Relaxed structures: Fm-3m Ag(111) on Fm-3m Ca(111)

13 cells of Ag(111) on 7 of Ca(111), with [4-3-1] along [2-31]; the film is strained by −0.2% and −0.2% in the plane and +0.3% along its normal. The learned potential PET-MAD placed the film on the substrate, for up to three pairs of terminations. DFT then relaxed up to 6 Å on each side of the interface, with the rest of the substrate held and the rest of the film rigid, and the same atoms of each slab alone.

The interface (Ag65Ca28), relaxed in r2SCAN+rVV10:
93
Lattice="-1.964 10.2052 0 -7.8559 -6.8034 0 0 0 35.84" pbc="T T F"
Ca -7.857 -6.792 7.118
Ca -5.893 -3.39 7.118
Ca -7.857 0.012 7.118
Ca -3.929 0.012 7.118
Ca -5.893 3.413 7.118
Ca -1.965 3.413 7.118
Ca -3.929 6.815 7.118
Ca -7.854 -2.265 10.26
Ca -3.926 -2.265 10.26
Ca -5.89 1.136 10.26
Ca -1.962 1.136 10.26
Ca -7.854 4.538 10.26
Ca -3.926 4.538 10.26
Ca -1.962 7.94 10.26
Ca -5.872 -1.15 13.446
Ca -1.959 -1.148 13.449
Ca -7.839 -4.554 13.458
Ca -3.922 2.248 13.456
Ca -7.852 2.253 13.46
Ca -5.875 5.65 13.455
Ca -1.946 5.654 13.455
Ca -5.859 -3.433 16.671
Ca -7.819 -0.06 16.666
Ca -3.917 -0.054 16.681
Ca -5.894 3.325 16.673
Ca -1.991 3.335 16.667
Ca -3.924 6.796 16.663
Ca -1.999 10.172 16.675
Ag -6.491 -1.352 19.149
Ag -1.463 1.324 19.145
Ag -3.871 2.842 19.147
Ag -3.537 8.688 19.142
Ag -4.064 -2.85 19.154
Ag -6.399 1.499 19.161
Ag -6.791 -4.262 19.299
Ag -9.06 0.294 19.285
Ag -8.708 3.104 19.316
Ag -1.198 4.251 19.307
Ag -6.28 4.556 19.283
Ag -3.664 5.656 19.315
Ag -3.99 0.002 19.474
Ag -8.369 -4.114 21.643
Ag -5.777 -2.805 21.592
Ag -8.192 -1.224 21.635
Ag -0.657 -0.185 21.595
Ag -8.046 1.636 21.644
Ag -5.489 2.947 21.587
Ag -2.919 4.242 21.642
Ag -5.335 5.838 21.645
Ag -2.781 7.147 21.637
Ag -3.205 -1.519 21.657
Ag -5.673 0.07 21.663
Ag -3.052 1.409 21.659
Ag -7.906 4.525 21.668
Ag -7.611 -5.598 23.983
Ag -5.042 -4.289 23.983
Ag -7.46 -2.719 23.983
Ag -4.891 -1.411 23.983
Ag -2.323 -0.102 23.983
Ag -7.308 0.159 23.983
Ag -4.74 1.468 23.983
Ag -2.172 2.776 23.983
Ag -7.157 3.038 23.983
Ag -4.589 4.346 23.983
Ag -2.021 5.654 23.983
Ag -4.438 7.224 23.983
Ag -1.87 8.533 23.983
Ag -6.7 -4.203 26.337
Ag -4.132 -2.894 26.337
Ag -6.549 -1.324 26.337
Ag -3.981 -0.016 26.337
Ag -8.967 0.246 26.337
Ag -1.413 1.293 26.337
Ag -6.398 1.554 26.337
Ag -3.83 2.862 26.337
Ag -8.815 3.124 26.337
Ag -1.262 4.171 26.337
Ag -6.247 4.433 26.337
Ag -3.679 5.741 26.337
Ag -3.528 8.619 26.337
Ag -8.365 -4.114 28.702
Ag -5.796 -2.806 28.702
Ag -3.228 -1.497 28.702
Ag -8.214 -1.236 28.702
Ag -0.66 -0.189 28.702
Ag -5.645 0.073 28.702
Ag -3.077 1.381 28.702
Ag -8.063 1.643 28.702
Ag -5.494 2.951 28.702
Ag -2.926 4.259 28.702
Ag -7.912 4.521 28.702
Ag -5.343 5.829 28.702
Ag -2.775 7.138 28.702

The strained slab of Fm-3m Ag(111) alone (Ag65), relaxed in r2SCAN+rVV10:
65
Lattice="-1.964 10.2052 0 -7.8559 -6.8034 0 0 0 23.04" pbc="T T F"
Ag -6.697 -4.201 6.803
Ag -4.127 -2.892 6.803
Ag -6.545 -1.322 6.802
Ag -3.977 -0.013 6.808
Ag -8.962 0.249 6.802
Ag -1.408 1.296 6.802
Ag -6.395 1.556 6.802
Ag -3.825 2.866 6.802
Ag -8.809 3.126 6.803
Ag -1.257 4.174 6.802
Ag -6.243 4.436 6.802
Ag -3.674 5.743 6.803
Ag -3.522 8.622 6.803
Ag -8.356 -4.114 9.169
Ag -5.788 -2.804 9.167
Ag -3.219 -1.498 9.171
Ag -8.206 -1.236 9.169
Ag -0.652 -0.188 9.167
Ag -5.638 0.073 9.17
Ag -3.068 1.383 9.171
Ag -8.054 1.643 9.17
Ag -5.486 2.95 9.166
Ag -2.919 4.261 9.169
Ag -7.903 4.522 9.172
Ag -5.335 5.829 9.17
Ag -2.766 7.139 9.169
Ag -7.603 -5.597 11.519
Ag -5.035 -4.289 11.519
Ag -7.452 -2.719 11.519
Ag -4.884 -1.411 11.519
Ag -2.316 -0.102 11.519
Ag -7.301 0.159 11.519
Ag -4.733 1.468 11.519
Ag -2.165 2.776 11.519
Ag -7.15 3.038 11.519
Ag -4.582 4.346 11.519
Ag -2.014 5.654 11.519
Ag -4.431 7.224 11.519
Ag -1.863 8.533 11.519
Ag -6.693 -4.202 13.874
Ag -4.125 -2.894 13.874
Ag -6.542 -1.324 13.874
Ag -3.974 -0.016 13.874
Ag -8.959 0.246 13.874
Ag -1.406 1.293 13.874
Ag -6.391 1.554 13.874
Ag -3.823 2.863 13.874
Ag -8.808 3.124 13.874
Ag -1.254 4.171 13.874
Ag -6.24 4.433 13.874
Ag -3.672 5.741 13.874
Ag -3.521 8.619 13.874
Ag -8.358 -4.114 16.238
Ag -5.789 -2.806 16.238
Ag -3.221 -1.497 16.238
Ag -8.206 -1.236 16.238
Ag -0.653 -0.189 16.238
Ag -5.638 0.073 16.238
Ag -3.07 1.381 16.238
Ag -8.055 1.643 16.238
Ag -5.487 2.951 16.238
Ag -2.919 4.259 16.238
Ag -7.904 4.521 16.238
Ag -5.336 5.829 16.238
Ag -2.768 7.138 16.238
